Relaxed structures from a DFT study of Hf(NMe2)4 adsorbed on bare GaN(10-10)

They can include metastable forms and reference structures, such as a clean host or a free molecule. Learned potentials proposed many of the starting structures, and made any amorphous part.

A slab (8 C, 88 Ga, 24 H, 1 Hf and 92 N atoms), relaxed in r2SCAN+rVV10 with the first 88 atoms held:
213
Lattice="14.069 0 0 -4.8031 12.853 0 0 0 33" pbc="T T F"
N 3.445 1.013 5
N 9.403 2.182 5
N 1.293 3.35 5
N 7.251 4.519 5
N -0.86 5.687 5
N 5.099 6.856 5
N 11.057 8.024 5
N 2.946 9.193 5
N 8.905 10.361 5
N 0.794 11.529 5
N 6.753 12.698 5
Ga 12.874 1.059 5.248
Ga 4.763 2.227 5.248
Ga 10.721 3.396 5.248
Ga 2.611 4.564 5.248
Ga 8.569 5.732 5.248
Ga 0.458 6.901 5.248
Ga 6.417 8.069 5.248
Ga -1.694 9.238 5.248
Ga 4.264 10.406 5.248
Ga -3.846 11.575 5.248
Ga 2.112 12.743 5.248
Ga 10.024 0.594 5.796
Ga 1.913 1.762 5.796
Ga 7.872 2.93 5.796
Ga -0.239 4.099 5.796
Ga 5.719 5.267 5.796
Ga -2.392 6.436 5.796
Ga 3.567 7.604 5.796
Ga 9.525 8.773 5.796
Ga 1.415 9.941 5.796
Ga 7.373 11.11 5.796
Ga -0.738 12.278 5.796
N 0.483 0.445 5.881
N 6.441 1.613 5.881
N 12.4 2.782 5.881
N 4.289 3.95 5.881
N 10.247 5.119 5.881
N 2.137 6.287 5.881
N 8.095 7.455 5.881
N -0.016 8.624 5.881
N 5.943 9.793 5.881
N -2.168 10.961 5.881
N 3.791 12.129 5.881
N 10.475 1.009 7.729
N 2.364 2.178 7.729
N 8.323 3.346 7.729
N 0.212 4.514 7.729
N 6.17 5.683 7.729
N -1.94 6.851 7.729
N 4.018 8.02 7.729
N 9.976 9.188 7.729
N 1.866 10.357 7.729
N 7.824 11.525 7.729
N -0.287 12.694 7.729
Ga 5.942 1.153 7.779
Ga 11.9 2.322 7.779
Ga 3.789 3.49 7.779
Ga 9.748 4.659 7.779
Ga 1.637 5.827 7.779
Ga 7.595 6.995 7.779
Ga -0.515 8.164 7.779
Ga 5.443 9.332 7.779
Ga -2.667 10.501 7.779
Ga 3.291 11.669 7.779
Ga 9.249 12.838 7.779
N 7.502 0.431 8.649
Ga 2.98 0.585 8.622
N 13.46 1.599 8.649
Ga 8.939 1.754 8.622
N 5.35 2.768 8.649
Ga 0.828 2.922 8.622
N 11.308 3.936 8.649
Ga 6.787 4.091 8.622
N 3.197 5.104 8.649
Ga -1.324 5.259 8.622
N 9.156 6.273 8.649
Ga 4.634 6.428 8.622
N 1.045 7.441 8.649
Ga 10.592 7.596 8.622
N 7.003 8.61 8.649
Ga 2.482 8.765 8.622
N -1.107 9.778 8.649
Ga 8.44 9.933 8.622
N 4.851 10.947 8.649
Ga 0.33 11.101 8.622
N -3.26 12.115 8.649
Ga 6.288 12.27 8.622
N 3.454 1.003 10.487
Ga 12.991 1.167 10.508
N 9.409 2.187 10.471
Ga 4.883 2.33 10.505
N 1.297 3.349 10.481
Ga 10.842 3.508 10.505
N 7.255 4.514 10.483
Ga 2.732 4.673 10.508
N -0.856 5.686 10.48
Ga 8.686 5.845 10.508
N 5.1 6.86 10.48
Ga 0.58 7.013 10.51
N 11.057 8.026 10.479
Ga 6.535 8.185 10.51
N 2.939 9.2 10.482
Ga -1.572 9.349 10.509
N 8.904 10.365 10.48
Ga 4.377 10.518 10.508
N 0.793 11.53 10.475
Ga -3.721 11.685 10.511
N 6.743 12.705 10.486
Ga 2.225 12.843 10.491
Ga 1.892 1.732 11.345
Ga -0.265 4.072 11.347
Ga 5.695 5.244 11.341
Ga 11.655 6.415 11.348
Ga 3.537 7.586 11.344
Ga 7.344 11.089 11.342
N 0.46 0.426 11.402
Ga 9.989 0.593 11.371
N 6.436 1.582 11.397
N 12.376 2.76 11.403
Ga 7.865 2.9 11.364
N 4.272 3.926 11.4
N 10.227 5.101 11.398
N 2.119 6.264 11.403
N 8.072 7.44 11.405
N -0.041 8.599 11.396
Ga 9.502 8.752 11.351
N 5.915 9.779 11.408
Ga 1.369 9.927 11.375
N -2.192 10.937 11.401
N 3.762 12.125 11.407
Ga -0.754 12.232 11.383
N 2.385 2.195 13.25
N 8.346 3.344 13.231
N 0.23 4.527 13.248
N 6.19 5.712 13.243
N -1.917 6.871 13.244
N 4.04 8.041 13.248
N 10.001 9.21 13.247
N 1.873 10.377 13.227
N 7.842 11.545 13.243
Ga 0.014 0.004 13.332
N 10.462 1.034 13.251
Ga 5.951 1.166 13.263
Ga 11.915 2.337 13.325
Ga 3.82 3.508 13.326
Ga 9.765 4.681 13.314
Ga 1.66 5.848 13.333
Ga 7.621 7.029 13.335
Ga -0.491 8.217 13.334
Ga 5.464 9.363 13.338
Ga -2.602 10.514 13.341
Ga 3.301 11.672 13.279
N -0.261 12.698 13.255
Ga 6.684 3.989 13.842
Ga 2.348 8.659 13.85
Ga 6.166 12.173 13.848
Ga 2.864 0.461 13.86
Ga 0.701 2.802 13.872
Ga -1.451 5.146 13.867
Ga 4.507 6.316 13.87
Ga 10.475 7.485 13.873
Ga 8.325 9.824 13.872
N 13.448 1.591 14.136
Ga 8.896 1.734 14.134
N 5.379 2.759 14.096
N 11.297 3.93 14.133
N 3.198 5.092 14.138
N 9.152 6.269 14.133
N 1.041 7.434 14.125
N 6.998 8.619 14.142
N -1.09 9.784 14.146
N 4.835 10.967 14.136
N -3.261 12.106 14.131
N 7.471 0.402 14.211
Ga 0.282 11.045 14.162
H 4.231 1.665 16.043
H 2.556 10.09 15.997
N 0.911 11.445 16.027
N 8.975 1.924 16.092
H 9.446 4.007 16.112
H 7.707 3.616 16.249
H 0.951 9.314 16.212
Hf 7.205 0.367 16.344
H 10.541 0.507 16.284
H 11.076 2.201 16.309
C 8.718 3.305 16.534
C 1.566 10.189 16.462
H 4.815 11.206 16.47
H -0.926 12.409 16.505
C 10.283 1.514 16.627
H -0.932 10.663 16.746
C -0.321 11.567 16.842
H 4.528 3.147 16.915
C 4.57 2.053 17.004
N 5.911 1.594 17.298
H 1.731 10.192 17.543
C 4.556 11.275 17.529
H 8.773 3.372 17.626
H 10.254 1.476 17.722
N 3.426 12.158 17.743
H 3.868 1.74 17.791
H 4.324 10.254 17.87
H -0.075 11.729 17.897
H 5.441 11.607 18.092
C 6.382 2.187 18.539
H 6.364 3.284 18.481
H 7.412 1.891 18.76
C 2.998 12.095 19.129
H 2.063 12.634 19.289
H 5.758 1.89 19.394
H 2.829 11.052 19.437
H 3.753 12.512 19.812

A slab (8 C, 88 Ga, 24 H, 1 Hf and 92 N atoms), relaxed in r2SCAN+rVV10 with the first 88 atoms held:
213
Lattice="14.069 0 0 -4.8031 12.853 0 0 0 33" pbc="T T F"
N 3.445 1.013 5
N 9.403 2.182 5
N 1.293 3.35 5
N 7.251 4.519 5
N -0.86 5.687 5
N 5.099 6.856 5
N 11.057 8.024 5
N 2.946 9.193 5
N 8.905 10.361 5
N 0.794 11.529 5
N 6.753 12.698 5
Ga 12.874 1.059 5.248
Ga 4.763 2.227 5.248
Ga 10.721 3.396 5.248
Ga 2.611 4.564 5.248
Ga 8.569 5.732 5.248
Ga 0.458 6.901 5.248
Ga 6.417 8.069 5.248
Ga -1.694 9.238 5.248
Ga 4.264 10.406 5.248
Ga -3.846 11.575 5.248
Ga 2.112 12.743 5.248
Ga 10.024 0.594 5.796
Ga 1.913 1.762 5.796
Ga 7.872 2.93 5.796
Ga -0.239 4.099 5.796
Ga 5.719 5.267 5.796
Ga -2.392 6.436 5.796
Ga 3.567 7.604 5.796
Ga 9.525 8.773 5.796
Ga 1.415 9.941 5.796
Ga 7.373 11.11 5.796
Ga -0.738 12.278 5.796
N 0.483 0.445 5.881
N 6.441 1.613 5.881
N 12.4 2.782 5.881
N 4.289 3.95 5.881
N 10.247 5.119 5.881
N 2.137 6.287 5.881
N 8.095 7.455 5.881
N -0.016 8.624 5.881
N 5.943 9.793 5.881
N -2.168 10.961 5.881
N 3.791 12.129 5.881
N 10.475 1.009 7.729
N 2.364 2.178 7.729
N 8.323 3.346 7.729
N 0.212 4.514 7.729
N 6.17 5.683 7.729
N -1.94 6.851 7.729
N 4.018 8.02 7.729
N 9.976 9.188 7.729
N 1.866 10.357 7.729
N 7.824 11.525 7.729
N -0.287 12.694 7.729
Ga 5.942 1.153 7.779
Ga 11.9 2.322 7.779
Ga 3.789 3.49 7.779
Ga 9.748 4.659 7.779
Ga 1.637 5.827 7.779
Ga 7.595 6.995 7.779
Ga -0.515 8.164 7.779
Ga 5.443 9.332 7.779
Ga -2.667 10.501 7.779
Ga 3.291 11.669 7.779
Ga 9.249 12.838 7.779
N 7.502 0.431 8.649
Ga 2.98 0.585 8.622
N 13.46 1.599 8.649
Ga 8.939 1.754 8.622
N 5.35 2.768 8.649
Ga 0.828 2.922 8.622
N 11.308 3.936 8.649
Ga 6.787 4.091 8.622
N 3.197 5.104 8.649
Ga -1.324 5.259 8.622
N 9.156 6.273 8.649
Ga 4.634 6.428 8.622
N 1.045 7.441 8.649
Ga 10.592 7.596 8.622
N 7.003 8.61 8.649
Ga 2.482 8.765 8.622
N -1.107 9.778 8.649
Ga 8.44 9.933 8.622
N 4.851 10.947 8.649
Ga 0.33 11.101 8.622
N -3.26 12.115 8.649
Ga 6.288 12.27 8.622
Ga 7.036 -0.001 10.512
N 3.441 1.008 10.481
Ga 12.982 1.174 10.522
N 9.392 2.185 10.482
Ga 4.884 2.331 10.51
N 1.288 3.352 10.485
Ga 10.832 3.476 10.469
N 7.255 4.503 10.48
Ga 2.736 4.672 10.51
N -0.85 5.694 10.468
Ga 8.657 5.839 10.466
N 5.108 6.847 10.48
Ga 0.587 7.017 10.504
N 11.06 8.044 10.467
Ga 6.539 8.175 10.512
N 2.951 9.192 10.481
Ga -1.573 9.364 10.507
N 8.913 10.346 10.501
Ga 4.389 10.521 10.515
N 0.791 11.528 10.48
Ga -3.73 11.686 10.518
N 6.746 12.706 10.489
Ga -0.266 4.087 11.338
N 10.252 5.121 11.299
Ga -2.398 6.452 11.324
Ga 3.55 7.577 11.346
N 0.452 0.434 11.414
Ga 9.978 0.585 11.385
N 6.407 1.578 11.397
Ga 1.89 1.738 11.352
N 12.356 2.793 11.439
Ga 7.822 2.881 11.405
N 4.26 3.92 11.396
Ga 5.698 5.217 11.367
N 2.115 6.266 11.403
N 8.093 7.42 11.408
N -0.037 8.609 11.397
Ga 9.525 8.733 11.399
N 5.928 9.767 11.408
Ga 1.396 9.923 11.352
N -2.199 10.939 11.425
Ga 7.349 11.087 11.352
N 3.769 12.106 11.405
Ga -0.761 12.256 11.364
Ga 9.716 4.656 13.043
N 10.495 1.039 13.245
N 2.394 2.195 13.25
N 8.336 3.349 13.241
N 6.169 5.696 13.217
N -1.948 6.857 13.183
N 4.033 8.041 13.25
N 1.89 10.384 13.25
Ga 0 0.02 13.346
Ga 11.889 2.355 13.344
Ga 3.863 3.502 13.339
N 0.205 4.532 13.253
Ga 1.663 5.851 13.33
Ga 7.599 6.987 13.282
Ga -0.504 8.182 13.307
N 10.012 9.116 13.323
Ga 5.473 9.353 13.34
N 7.856 11.536 13.258
Ga 3.317 11.735 13.35
N -0.252 12.721 13.256
Ga 6.013 1.209 13.353
Ga -2.658 10.496 13.362
Ga -1.457 5.18 13.846
Ga 2.868 0.465 13.875
Ga 0.724 2.814 13.866
Ga 4.507 6.307 13.858
Ga 2.35 8.656 13.866
Ga 8.337 9.807 13.876
Ga 0.209 10.993 13.876
Ga 6.17 12.171 13.871
N 13.443 1.635 14.143
N 5.384 2.788 14.14
Ga 6.733 4.07 14.132
N 3.186 5.089 14.129
N 9.103 6.115 14.146
N 1.029 7.438 14.125
Ga 10.537 7.418 14.145
N 7.022 8.584 14.122
N -1.106 9.765 14.149
N 4.858 10.948 14.131
N -3.269 12.113 14.14
N 7.527 0.454 14.152
Ga 8.9 1.711 14.166
N 11.187 4.036 14.246
H 7.448 6.843 15.73
H 11.701 2.303 15.823
Hf 9.633 4.744 15.832
H -1.098 6.179 15.88
N 9.55 2.347 15.972
N 7.319 4.707 15.994
N 10.953 6.89 16.006
H 10.943 0.73 16.093
H 5.831 6.238 16.073
H -1.242 7.913 16.144
C 10.879 1.806 16.327
C 6.903 6.093 16.292
C -1.702 6.948 16.389
H 6.308 2.896 16.514
H 7.623 1.682 16.607
H 9.155 7.818 16.636
C 6.516 3.873 16.935
C 10.211 7.778 16.917
H 10.61 8.801 16.884
C 8.647 1.693 16.953
H 8.934 0.642 17.071
H 5.538 4.343 17.079
H 11.73 4.237 17.291
H 11.036 1.882 17.407
H 7.014 6.309 17.359
H -1.577 6.761 17.459
H 8.716 2.187 17.927
H 7.003 3.776 17.906
N 9.767 4.808 17.862
H 10.272 7.421 17.95
C 11.135 4.46 18.193
H 11.653 5.276 18.716
H 11.191 3.567 18.832
H 8.024 5.482 18.816
C 9.034 5.155 19.052
H 9.526 5.964 19.614
H 8.955 4.297 19.737

A slab (8 C, 88 Ga, 24 H, 1 Hf and 92 N atoms), relaxed in r2SCAN+rVV10 with the first 88 atoms held:
213
Lattice="14.069 0 0 -4.8031 12.853 0 0 0 33" pbc="T T F"
N 3.445 1.013 5
N 9.403 2.182 5
N 1.293 3.35 5
N 7.251 4.519 5
N -0.86 5.687 5
N 5.099 6.856 5
N 11.057 8.024 5
N 2.946 9.193 5
N 8.905 10.361 5
N 0.794 11.529 5
N 6.753 12.698 5
Ga 12.874 1.059 5.248
Ga 4.763 2.227 5.248
Ga 10.721 3.396 5.248
Ga 2.611 4.564 5.248
Ga 8.569 5.732 5.248
Ga 0.458 6.901 5.248
Ga 6.417 8.069 5.248
Ga -1.694 9.238 5.248
Ga 4.264 10.406 5.248
Ga -3.846 11.575 5.248
Ga 2.112 12.743 5.248
Ga 10.024 0.594 5.796
Ga 1.913 1.762 5.796
Ga 7.872 2.93 5.796
Ga -0.239 4.099 5.796
Ga 5.719 5.267 5.796
Ga -2.392 6.436 5.796
Ga 3.567 7.604 5.796
Ga 9.525 8.773 5.796
Ga 1.415 9.941 5.796
Ga 7.373 11.11 5.796
Ga -0.738 12.278 5.796
N 0.483 0.445 5.881
N 6.441 1.613 5.881
N 12.4 2.782 5.881
N 4.289 3.95 5.881
N 10.247 5.119 5.881
N 2.137 6.287 5.881
N 8.095 7.455 5.881
N -0.016 8.624 5.881
N 5.943 9.793 5.881
N -2.168 10.961 5.881
N 3.791 12.129 5.881
N 10.475 1.009 7.729
N 2.364 2.178 7.729
N 8.323 3.346 7.729
N 0.212 4.514 7.729
N 6.17 5.683 7.729
N -1.94 6.851 7.729
N 4.018 8.02 7.729
N 9.976 9.188 7.729
N 1.866 10.357 7.729
N 7.824 11.525 7.729
N -0.287 12.694 7.729
Ga 5.942 1.153 7.779
Ga 11.9 2.322 7.779
Ga 3.789 3.49 7.779
Ga 9.748 4.659 7.779
Ga 1.637 5.827 7.779
Ga 7.595 6.995 7.779
Ga -0.515 8.164 7.779
Ga 5.443 9.332 7.779
Ga -2.667 10.501 7.779
Ga 3.291 11.669 7.779
Ga 9.249 12.838 7.779
N 7.502 0.431 8.649
Ga 2.98 0.585 8.622
N 13.46 1.599 8.649
Ga 8.939 1.754 8.622
N 5.35 2.768 8.649
Ga 0.828 2.922 8.622
N 11.308 3.936 8.649
Ga 6.787 4.091 8.622
N 3.197 5.104 8.649
Ga -1.324 5.259 8.622
N 9.156 6.273 8.649
Ga 4.634 6.428 8.622
N 1.045 7.441 8.649
Ga 10.592 7.596 8.622
N 7.003 8.61 8.649
Ga 2.482 8.765 8.622
N -1.107 9.778 8.649
Ga 8.44 9.933 8.622
N 4.851 10.947 8.649
Ga 0.33 11.101 8.622
N -3.26 12.115 8.649
Ga 6.288 12.27 8.622
N 3.448 1.016 10.472
Ga 12.993 1.159 10.512
N 9.406 2.187 10.477
Ga 4.869 2.344 10.477
N 1.306 3.335 10.488
Ga 10.843 3.5 10.505
N 7.261 4.511 10.488
Ga 2.731 4.666 10.509
N -0.855 5.684 10.483
Ga 8.683 5.847 10.505
N 5.106 6.85 10.485
Ga 0.581 7.008 10.51
N 11.054 8.021 10.482
Ga 6.531 8.189 10.51
N 2.953 9.201 10.482
Ga -1.578 9.342 10.508
N 8.894 10.363 10.483
Ga 4.379 10.541 10.529
N 0.792 11.528 10.468
Ga -3.737 11.683 10.508
N 6.736 12.701 10.485
Ga 2.233 12.836 10.474
N 6.451 1.613 11.32
Ga -0.258 4.061 11.345
Ga 11.647 6.404 11.344
Ga 3.545 7.58 11.342
Ga 1.39 9.922 11.341
Ga -0.799 12.238 11.329
N 0.459 0.416 11.409
Ga 9.986 0.592 11.387
Ga 1.898 1.712 11.389
N 12.38 2.756 11.397
Ga 7.891 2.926 11.411
N 4.281 3.922 11.407
N 10.218 5.097 11.392
Ga 5.716 5.235 11.368
N 2.123 6.262 11.404
N 8.067 7.441 11.405
N -0.032 8.604 11.402
Ga 9.496 8.754 11.353
N 5.914 9.785 11.408
N -2.207 10.925 11.393
Ga 7.344 11.101 11.365
N 3.732 12.141 11.454
Ga 5.945 1.143 13.073
N -0.253 12.681 13.149
N 10.461 1.011 13.237
N 0.243 4.525 13.244
N -1.924 6.867 13.242
N 4.033 8.039 13.244
N 2.403 2.17 13.266
Ga 11.917 2.317 13.318
N 8.339 3.327 13.292
Ga 3.804 3.498 13.292
Ga 9.755 4.673 13.31
N 6.184 5.685 13.253
Ga 1.67 5.84 13.333
Ga 7.603 7.026 13.331
Ga -0.495 8.181 13.33
N 9.993 9.213 13.253
Ga 5.444 9.381 13.331
N 1.893 10.395 13.255
Ga -2.651 10.559 13.344
N 7.852 11.551 13.268
Ga 0.061 0 13.362
Ga 3.281 11.759 13.383
Ga -1.441 5.138 13.85
Ga 0.186 10.976 13.816
Ga 0.72 2.793 13.868
Ga 4.513 6.317 13.86
Ga 10.463 7.483 13.866
Ga 2.358 8.661 13.868
Ga 8.31 9.822 13.882
Ga 6.176 12.176 13.923
Ga 3.005 0.518 14.131
N 13.457 1.593 14.133
N 5.359 2.691 14.087
N 11.306 3.934 14.081
Ga 6.751 4.059 14.09
N 3.209 5.081 14.14
N 9.141 6.268 14.126
N 1.049 7.437 14.126
N 6.976 8.617 14.136
N -1.119 9.766 14.127
N 4.813 10.97 14.131
Ga 8.97 1.747 14.246
N -3.205 12.146 14.163
N 7.343 0.54 14.326
Hf 6.165 1.662 15.787
N 3.99 0.88 15.881
H 10.814 0.021 16.012
H 3.117 2.81 16.036
N 9.453 1.669 16.109
N 6.709 3.892 16.061
H 4.617 4.321 16.052
H 4.291 12.429 16.083
H 10.488 3.525 16.322
H 8.785 4.103 16.289
H -0.135 11.75 16.281
C 9.805 0.316 16.441
H 11.494 2.118 16.492
H 5.657 5.693 16.458
C 3.171 1.877 16.602
C 5.529 4.606 16.577
H -1.854 12.001 16.572
H 2.148 1.503 16.748
C 10.49 2.513 16.71
C -0.87 12.475 16.656
C 7.877 4.347 16.822
H 7.85 5.436 16.936
H 2.371 12.488 17.017
H 9.954 0.191 17.522
H 3.589 2.09 17.593
H 5.403 4.426 17.649
H -0.637 12.661 17.707
N 6.269 1.378 17.807
H 10.364 2.532 17.801
H 7.91 3.877 17.811
C 6.928 0.098 17.987
H 7.876 0.195 18.531
H 1.49 12.231 18.525
H 5.393 2.901 18.952
C 5.914 1.952 19.078
H 5.256 1.285 19.657
H 6.803 2.138 19.699

A slab (88 Ga and 88 N atoms), relaxed in r2SCAN+rVV10 with the first 88 atoms held:
176
Lattice="14.069 0 0 -4.8031 12.853 0 0 0 26" pbc="T T F"
N 3.445 1.013 5
N 9.403 2.182 5
N 1.293 3.35 5
N 7.251 4.519 5
N -0.86 5.687 5
N 5.099 6.856 5
N 11.057 8.024 5
N 2.946 9.193 5
N 8.905 10.361 5
N 0.794 11.529 5
N 6.753 12.698 5
Ga 12.874 1.059 5.248
Ga 4.763 2.227 5.248
Ga 10.721 3.396 5.248
Ga 2.611 4.564 5.248
Ga 8.569 5.732 5.248
Ga 0.458 6.901 5.248
Ga 6.417 8.069 5.248
Ga -1.694 9.238 5.248
Ga 4.264 10.406 5.248
Ga -3.846 11.575 5.248
Ga 2.112 12.743 5.248
Ga 10.024 0.594 5.796
Ga 1.913 1.762 5.796
Ga 7.872 2.93 5.796
Ga -0.239 4.099 5.796
Ga 5.719 5.267 5.796
Ga -2.392 6.436 5.796
Ga 3.567 7.604 5.796
Ga 9.525 8.773 5.796
Ga 1.415 9.941 5.796
Ga 7.373 11.11 5.796
Ga -0.738 12.278 5.796
N 0.483 0.445 5.881
N 6.441 1.613 5.881
N 12.4 2.782 5.881
N 4.289 3.95 5.881
N 10.247 5.119 5.881
N 2.137 6.287 5.881
N 8.095 7.455 5.881
N -0.016 8.624 5.881
N 5.943 9.793 5.881
N -2.168 10.961 5.881
N 3.791 12.129 5.881
N 10.475 1.009 7.729
N 2.364 2.178 7.729
N 8.323 3.346 7.729
N 0.212 4.514 7.729
N 6.17 5.683 7.729
N -1.94 6.851 7.729
N 4.018 8.02 7.729
N 9.976 9.188 7.729
N 1.866 10.357 7.729
N 7.824 11.525 7.729
N -0.287 12.694 7.729
Ga 5.942 1.153 7.779
Ga 11.9 2.322 7.779
Ga 3.789 3.49 7.779
Ga 9.748 4.659 7.779
Ga 1.637 5.827 7.779
Ga 7.595 6.995 7.779
Ga -0.515 8.164 7.779
Ga 5.443 9.332 7.779
Ga -2.667 10.501 7.779
Ga 3.291 11.669 7.779
Ga 9.249 12.838 7.779
N 7.502 0.431 8.649
Ga 2.98 0.585 8.622
N 13.46 1.599 8.649
Ga 8.939 1.754 8.622
N 5.35 2.768 8.649
Ga 0.828 2.922 8.622
N 11.308 3.936 8.649
Ga 6.787 4.091 8.622
N 3.197 5.104 8.649
Ga -1.324 5.259 8.622
N 9.156 6.273 8.649
Ga 4.634 6.428 8.622
N 1.045 7.441 8.649
Ga 10.592 7.596 8.622
N 7.003 8.61 8.649
Ga 2.482 8.765 8.622
N -1.107 9.778 8.649
Ga 8.44 9.933 8.622
N 4.851 10.947 8.649
Ga 0.33 11.101 8.622
N -3.26 12.115 8.649
Ga 6.288 12.27 8.622
Ga 7.036 0.001 10.509
N 3.447 1.014 10.481
Ga 12.994 1.17 10.509
N 9.405 2.183 10.482
Ga 4.884 2.338 10.509
N 1.294 3.352 10.482
Ga 10.842 3.507 10.509
N 7.253 4.52 10.482
Ga 2.731 4.675 10.509
N -0.858 5.689 10.482
Ga 8.69 5.843 10.509
N 5.1 6.857 10.481
Ga 0.579 7.012 10.509
N 11.059 8.025 10.482
Ga 6.537 8.181 10.509
N 2.948 9.194 10.482
Ga -1.573 9.349 10.509
N 8.906 10.363 10.482
Ga 4.385 10.518 10.509
N 0.796 11.531 10.482
Ga -3.726 11.686 10.509
N 6.754 12.7 10.482
N 0.461 0.425 11.402
Ga 9.996 0.569 11.352
N 6.42 1.593 11.402
Ga 1.886 1.737 11.351
N 12.377 2.761 11.403
Ga 7.844 2.905 11.351
N 4.267 3.93 11.402
Ga -0.266 4.074 11.351
N 10.225 5.098 11.402
Ga 5.692 5.242 11.35
N 2.115 6.267 11.402
Ga 11.65 6.411 11.351
N 8.073 7.436 11.402
Ga 3.54 7.58 11.351
N -0.038 8.604 11.402
Ga 9.498 8.748 11.351
N 5.921 9.773 11.402
Ga 1.387 9.916 11.351
N -2.19 10.941 11.402
Ga 7.346 11.085 11.351
N 3.768 12.11 11.403
Ga -0.765 12.253 11.351
N 2.385 2.196 13.249
N 0.233 4.533 13.25
N 6.191 5.702 13.249
N -1.92 6.871 13.25
N 4.039 8.039 13.249
N 9.997 9.207 13.25
N 1.886 10.376 13.25
N 7.845 11.545 13.249
N -0.266 12.713 13.25
Ga 0.009 0.008 13.335
N 10.494 1.029 13.251
Ga 5.968 1.176 13.336
Ga 11.925 2.345 13.336
N 8.344 3.364 13.25
Ga 3.815 3.513 13.335
Ga 9.773 4.681 13.335
Ga 1.663 5.851 13.335
Ga 7.621 7.019 13.335
Ga -0.489 8.188 13.336
Ga 5.469 9.356 13.335
Ga -2.642 10.524 13.336
Ga 3.316 11.693 13.336
Ga 2.859 0.473 13.881
Ga 8.816 1.641 13.884
Ga 0.706 2.81 13.881
Ga 6.665 3.979 13.881
Ga -1.446 5.147 13.882
Ga 4.512 6.315 13.881
Ga 10.47 7.484 13.882
Ga 2.36 8.653 13.881
Ga 8.319 9.821 13.881
Ga 0.208 10.99 13.882
Ga 6.166 12.159 13.881
N 7.498 0.427 14.136
N 13.457 1.596 14.132
N 5.347 2.765 14.131
N 11.305 3.934 14.133
N 3.195 5.102 14.132
N 9.153 6.27 14.131
N 1.042 7.439 14.132
N 7.001 8.608 14.131
N -1.11 9.776 14.132
N 4.848 10.945 14.132
N -3.262 12.113 14.132
